Relaxed structures: F-43m BP(110) on P-4m2 Ga2AsP(112) [zincblende (110)]

3 cells of BP(110) on 1 of Ga2AsP(112), with [1-1-2] along [1-10]; the film is strained by +0.1% and −0.2% in the plane and +0.1% along its normal. The learned potential PET-MAD placed the film on the substrate, for up to three pairs of terminations. DFT then relaxed up to 6 Å on each side of the interface, with the rest of the substrate held and the rest of the film rigid, and the same atoms of each slab alone.

The interface (12 As, 42 B, 24 Ga and 54 P atoms), relaxed in r2SCAN+rVV10:
132
Lattice="5.5327 0 0 0 7.8446 0 0 0 57.6" pbc="T T F"
As 2.957 5.832 6.553
P 2.917 1.844 6.674
Ga 1.821 3.817 7.228
Ga 1.735 7.78 7.265
Ga 4.163 1.84 8.693
Ga 4.126 5.849 8.73
As 5.525 3.853 8.783
P 5.53 7.756 8.822
As 2.796 1.891 10.737
P 2.787 5.8 10.73
Ga 1.411 7.736 10.744
Ga 1.387 3.877 10.789
Ga 4.15 1.915 12.743
P 0 3.842 12.709
Ga 4.15 5.769 12.674
As 0 7.764 12.709
Ga 1.383 3.817 14.635
P 2.766 1.891 14.67
As 2.766 5.813 14.67
Ga 1.383 7.809 14.704
Ga 4.15 1.866 16.596
As 0 3.862 16.631
P 0 7.784 16.631
Ga 4.15 5.858 16.665
As 2.766 1.911 18.592
Ga 1.383 3.907 18.626
P 2.766 5.833 18.592
Ga 1.383 7.76 18.558
Ga 4.15 5.809 20.519
Ga 4.15 1.956 20.587
P 0 3.882 20.553
As 0 7.804 20.553
Ga 1.383 0.004 22.549
P 2.766 1.931 22.514
Ga 1.383 3.858 22.48
As 2.766 5.853 22.514
P 5.51 0.011 24.416
Ga 4.13 1.907 24.411
As 0.002 3.876 24.528
Ga 4.181 5.899 24.522
Ga 1.35 7.781 26.311
P 2.674 5.874 26.36
As 2.875 1.904 26.457
Ga 1.518 3.881 26.453
As 5.142 7.649 28.056
Ga 4.495 2.099 28.361
Ga 3.083 6.42 28.613
P 0.839 3.577 28.71
B 2.075 7.738 30.042
P 1.944 1.957 30.106
P 3.798 4.59 30.118
B 0.186 4.965 30.102
P 0.331 6.969 30.092
B 3.699 2.64 30.15
B 4.795 7.745 31.646
P 4.715 1.891 31.666
B 1.024 2.519 31.727
P 1.083 4.467 31.75
B 2.911 5.192 31.737
P 2.944 7.153 31.704
P 1.977 1.877 33.316
B 3.821 2.53 33.299
P 3.835 4.504 33.313
B 0.146 5.156 33.316
P 0.165 7.118 33.287
B 2.009 7.778 33.31
P 4.75 1.886 34.905
B 1.061 2.543 34.912
P 1.069 4.503 34.915
B 2.916 5.151 34.914
P 2.919 7.112 34.909
B 4.764 7.771 34.898
P 1.991 1.886 36.511
B 3.835 2.539 36.511
P 3.835 4.5 36.511
B 0.147 5.154 36.511
P 0.147 7.115 36.511
B 1.991 7.769 36.511
P 4.757 1.886 38.113
B 1.069 2.539 38.113
P 1.069 4.5 38.113
B 2.913 5.154 38.113
P 2.913 7.115 38.113
B 4.757 7.769 38.113
P 1.991 1.886 39.716
B 3.835 2.539 39.716
P 3.835 4.5 39.716
B 0.147 5.154 39.716
P 0.147 7.115 39.716
B 1.991 7.769 39.716
P 4.757 1.886 41.319
B 1.069 2.539 41.319
P 1.069 4.5 41.319
B 2.913 5.154 41.319
P 2.913 7.115 41.319
B 4.757 7.769 41.319
P 1.991 1.886 42.921
B 3.835 2.539 42.921
P 3.835 4.5 42.921
B 0.147 5.154 42.921
P 0.147 7.115 42.921
B 1.991 7.769 42.921
P 4.757 1.886 44.524
B 1.069 2.539 44.524
P 1.069 4.5 44.524
B 2.913 5.154 44.524
P 2.913 7.115 44.524
B 4.757 7.769 44.524
P 1.991 1.886 46.127
B 3.835 2.539 46.127
P 3.835 4.5 46.127
B 0.147 5.154 46.127
P 0.147 7.115 46.127
B 1.991 7.769 46.127
P 4.756 1.889 47.73
B 1.069 2.543 47.719
P 1.068 4.504 47.73
B 2.913 5.158 47.719
P 2.912 7.119 47.73
B 4.758 7.773 47.719
P 2.017 1.872 49.33
P 3.861 4.487 49.33
P 0.173 7.102 49.33
B 3.842 2.541 49.35
B 0.153 5.156 49.35
B 1.997 7.771 49.35
B 4.565 0.064 50.602
B 0.877 2.679 50.602
B 2.721 5.294 50.602
P 4.72 1.916 51.073
P 1.032 4.53 51.073
P 2.876 7.145 51.073

The strained slab of F-43m BP(110) alone (42 B and 42 P atoms), relaxed in r2SCAN+rVV10:
84
Lattice="5.5327 0 0 0 7.8446 0 0 0 34.56" pbc="T T F"
P 1.932 1.932 6.72
P 3.776 4.546 6.72
P 0.088 7.161 6.721
B 1.779 0.08 7.197
B 3.623 2.695 7.197
B 5.467 5.31 7.198
P 4.771 1.881 8.461
B 1.062 2.551 8.453
P 1.083 4.496 8.461
B 2.906 5.166 8.453
P 2.928 7.111 8.461
B 4.751 7.781 8.453
P 1.983 1.896 10.059
B 3.826 2.553 10.077
P 3.827 4.511 10.059
B 0.137 5.168 10.077
P 0.139 7.126 10.06
B 1.981 7.782 10.077
P 4.753 1.894 11.671
B 1.065 2.548 11.669
P 1.065 4.509 11.671
B 2.91 5.163 11.669
P 2.909 7.124 11.671
B 4.754 7.779 11.669
P 1.984 1.896 13.272
B 3.829 2.55 13.272
P 3.829 4.511 13.272
B 0.14 5.165 13.272
P 0.14 7.126 13.272
B 1.984 7.779 13.272
P 4.751 1.896 14.875
B 1.062 2.55 14.875
P 1.062 4.511 14.875
B 2.906 5.165 14.875
P 2.906 7.126 14.875
B 4.751 7.779 14.875
P 1.984 1.896 16.477
B 3.829 2.55 16.477
P 3.829 4.511 16.477
B 0.14 5.165 16.477
P 0.14 7.126 16.477
B 1.984 7.779 16.477
P 4.751 1.896 18.08
B 1.062 2.55 18.08
P 1.062 4.511 18.08
B 2.906 5.165 18.08
P 2.906 7.126 18.08
B 4.751 7.779 18.08
P 1.984 1.896 19.683
B 3.829 2.55 19.683
P 3.829 4.511 19.683
B 0.14 5.165 19.683
P 0.14 7.126 19.683
B 1.984 7.779 19.683
P 4.751 1.896 21.285
B 1.062 2.55 21.285
P 1.062 4.511 21.285
B 2.906 5.165 21.285
P 2.906 7.126 21.285
B 4.751 7.779 21.285
P 1.984 1.896 22.888
B 3.829 2.55 22.888
P 3.829 4.511 22.888
B 0.14 5.165 22.888
P 0.14 7.126 22.888
B 1.984 7.779 22.888
P 4.75 1.899 24.492
B 1.062 2.553 24.48
P 1.061 4.514 24.492
B 2.907 5.168 24.48
P 2.906 7.129 24.492
B 4.751 7.783 24.48
P 2.011 1.883 26.091
B 3.835 2.552 26.111
P 3.855 4.498 26.091
B 0.147 5.167 26.111
P 0.166 7.112 26.091
B 1.991 7.781 26.111
B 4.559 0.074 27.363
B 0.87 2.689 27.363
B 2.715 5.304 27.363
P 4.714 1.926 27.834
P 1.025 4.541 27.834
P 2.869 7.156 27.834
